Relaxed structures: P42/ncm AuBr(001) on Pnma MoO3(100)

4 cells of AuBr(001) on 5 of MoO3(100), with [010] along [02-1]; the film is strained by +4.3% and −1.5% in the plane and −1.1% along its normal. The learned potential PET-MAD placed the film on the substrate, for up to three pairs of terminations. DFT then relaxed up to 6 Å on each side of the interface, with the rest of the substrate held and the rest of the film rigid, and the same atoms of each slab alone.

The interface (24 Au, 24 Br, 30 Mo and 90 O atoms), relaxed in r2SCAN+rVV10:
168
Lattice="-7.3737 3.9015 0 -3.6869 -7.8029 0 0 0 53.76" pbc="T T F"
O -10.141 -3.789 7.374
O -6.455 -3.789 7.374
O -2.768 -3.789 7.374
O -6.455 0.112 7.374
O -2.768 0.112 7.374
Mo -10.141 -3.619 9.03
Mo -6.454 -3.619 9.03
Mo -2.768 -3.619 9.03
Mo -6.454 0.282 9.03
Mo -2.768 0.282 9.03
O -6.456 -5.787 9.246
O -2.769 -5.787 9.246
O -6.456 -1.886 9.246
O -2.769 -1.886 9.246
O -6.456 2.015 9.246
O -8.299 -3.917 9.571
O -4.612 -3.917 9.571
O -8.299 -0.015 9.571
O -4.612 -0.015 9.571
O -0.925 -0.015 9.571
O -10.143 -3.9 11.408
O -6.456 -3.9 11.408
O -2.77 -3.9 11.408
O -6.456 0.001 11.408
O -2.77 0.001 11.408
O -4.614 -5.923 11.708
O -8.301 -2.022 11.708
O -4.614 -2.022 11.708
O -8.3 1.88 11.708
O -4.614 1.88 11.708
Mo -8.297 -4.194 11.935
Mo -4.61 -4.194 11.935
Mo -8.297 -0.292 11.935
Mo -4.61 -0.292 11.935
Mo -0.923 -0.292 11.935
O -8.296 -4.035 13.6
O -4.609 -4.035 13.6
O -8.296 -0.134 13.6
O -4.609 -0.134 13.6
O -0.922 -0.134 13.6
O -6.452 -5.986 14.195
O -10.139 -2.085 14.195
O -6.452 -2.085 14.195
O -2.765 -2.085 14.195
O -6.452 1.817 14.195
Mo -6.452 -6.152 15.861
Mo -10.139 -2.25 15.861
Mo -6.452 -2.25 15.861
Mo -2.765 -2.25 15.861
Mo -6.452 1.651 15.861
O -10.139 -3.984 16.084
O -6.452 -3.984 16.084
O -2.765 -3.984 16.084
O -6.452 -0.082 16.084
O -2.765 -0.082 16.084
O -4.609 -5.853 16.392
O -8.296 -1.951 16.392
O -4.609 -1.951 16.392
O -0.922 -1.951 16.392
O -4.609 1.95 16.392
O -6.452 -5.852 18.212
O -2.765 -5.852 18.212
O -6.452 -1.95 18.212
O -2.765 -1.95 18.212
O -6.452 1.951 18.212
O -8.296 -3.819 18.52
O -4.609 -3.819 18.52
O -8.296 0.082 18.52
O -4.609 0.082 18.52
O -0.922 0.082 18.52
Mo -4.609 -5.553 18.743
Mo -8.296 -1.651 18.743
Mo -4.609 -1.651 18.743
Mo -0.922 -1.651 18.743
Mo -4.609 2.25 18.743
O -4.609 -5.718 20.409
O -8.296 -1.817 20.409
O -4.609 -1.817 20.409
O -0.922 -1.817 20.409
O -4.609 2.085 20.409
O -10.139 -3.767 21.003
O -6.452 -3.767 21.003
O -2.765 -3.767 21.003
O -6.452 0.134 21.003
O -2.765 0.134 21.003
Mo -10.143 -3.604 22.665
Mo -6.452 -3.602 22.665
Mo -2.767 -3.601 22.664
Mo -6.448 0.298 22.665
Mo -2.764 0.298 22.666
O -6.453 -5.775 22.894
O -2.766 -5.775 22.894
O -6.455 -1.871 22.894
O -2.769 -1.871 22.893
O -6.45 2.029 22.893
O -8.298 -3.899 23.198
O -4.61 -3.897 23.195
O -8.295 0.003 23.195
O -4.607 0 23.201
O -0.923 0.003 23.201
O -10.142 -3.903 25.039
O -6.451 -3.906 25.02
O -2.773 -3.907 25.017
O -6.455 -0.005 25.033
O -2.767 -0.001 25.044
O -8.298 -2.027 25.331
O -4.611 1.876 25.349
O -4.611 -5.927 25.361
O -4.612 -2.021 25.357
O -8.301 1.878 25.354
Mo -8.303 -0.289 25.546
Mo -8.294 -4.187 25.553
Mo -4.612 -4.187 25.564
Mo -4.612 -0.282 25.57
Mo -0.924 -0.286 25.575
O -8.259 -4.012 27.213
O -4.611 -4.018 27.225
O -8.339 -0.12 27.205
O -4.624 -0.101 27.231
O -0.918 -0.137 27.238
Br -5.701 -5.855 29.966
Br -9.405 -3.907 30.035
Br -3.795 -1.984 29.98
Br -7.457 -0.01 30.06
Au -4.307 -5.37 31.951
Au -7.987 -3.425 31.993
Au -5.192 -2.458 31.963
Au -2.453 -1.478 31.988
Au -8.885 -0.495 32.009
Au -6.101 0.478 32.047
Au -3.354 1.459 31.981
Au -7.077 3.415 32.026
Br -2.937 -4.896 33.957
Br -6.578 -2.923 33.956
Br -1.094 -0.993 33.999
Br -4.699 0.99 34.007
Br -5.673 -5.855 36.26
Br -9.36 -3.904 36.26
Br -3.829 -1.954 36.26
Br -7.516 -0.003 36.26
Au -6.129 -4.389 38.196
Au -3.363 -3.412 38.197
Au -9.816 -2.438 38.196
Au -7.05 -1.461 38.197
Au -4.285 -0.487 38.196
Au -1.52 0.489 38.197
Au -7.972 1.464 38.196
Au -5.207 2.44 38.197
Br -2.906 -4.877 40.131
Br -6.592 -2.926 40.131
Br -1.062 -0.975 40.131
Br -4.749 0.976 40.131
Br -5.667 -5.848 42.398
Br -9.354 -3.897 42.398
Br -3.823 -1.947 42.398
Br -7.51 0.004 42.398
Au -4.282 -5.367 44.386
Au -7.969 -3.416 44.386
Au -5.208 -2.442 44.383
Au -2.439 -1.466 44.386
Au -8.895 -0.491 44.383
Au -6.126 0.485 44.386
Au -3.365 1.46 44.383
Au -7.052 3.41 44.383
Br -2.898 -4.884 46.381
Br -6.585 -2.933 46.381
Br -1.055 -0.982 46.381
Br -4.742 0.968 46.381

The strained slab of P42/ncm AuBr(001) alone (24 Au and 24 Br atoms), relaxed in r2SCAN+rVV10:
48
Lattice="-7.3737 3.9015 0 -3.6869 -7.8029 0 0 0 30.24" pbc="T T F"
Br -5.664 -5.873 6.934
Br -9.352 -3.921 6.935
Br -3.82 -1.969 6.936
Br -7.507 -0.019 6.934
Au -4.289 -5.376 8.933
Au -7.976 -3.425 8.934
Au -5.206 -2.449 8.93
Au -2.446 -1.473 8.934
Au -8.893 -0.499 8.929
Au -6.132 0.478 8.933
Au -3.363 1.453 8.929
Au -7.05 3.403 8.93
Br -2.906 -4.875 10.918
Br -6.593 -2.924 10.918
Br -1.062 -0.974 10.919
Br -4.749 0.976 10.918
Br -5.675 -5.854 13.185
Br -9.362 -3.903 13.185
Br -3.832 -1.952 13.185
Br -7.519 -0.001 13.185
Au -6.131 -4.387 15.121
Au -3.366 -3.411 15.121
Au -9.818 -2.436 15.121
Au -7.053 -1.46 15.121
Au -4.288 -0.486 15.121
Au -1.522 0.491 15.121
Au -7.975 1.465 15.121
Au -5.209 2.442 15.121
Br -2.908 -4.875 17.056
Br -6.595 -2.924 17.056
Br -1.065 -0.974 17.056
Br -4.752 0.977 17.056
Br -5.669 -5.847 19.323
Br -9.356 -3.896 19.323
Br -3.826 -1.945 19.323
Br -7.513 0.006 19.323
Au -4.285 -5.366 21.311
Au -7.972 -3.415 21.311
Au -5.211 -2.44 21.307
Au -2.441 -1.464 21.311
Au -8.897 -0.489 21.307
Au -6.128 0.487 21.311
Au -3.367 1.461 21.307
Au -7.054 3.412 21.307
Br -2.901 -4.882 23.306
Br -6.588 -2.932 23.306
Br -1.058 -0.981 23.306
Br -4.744 0.97 23.306
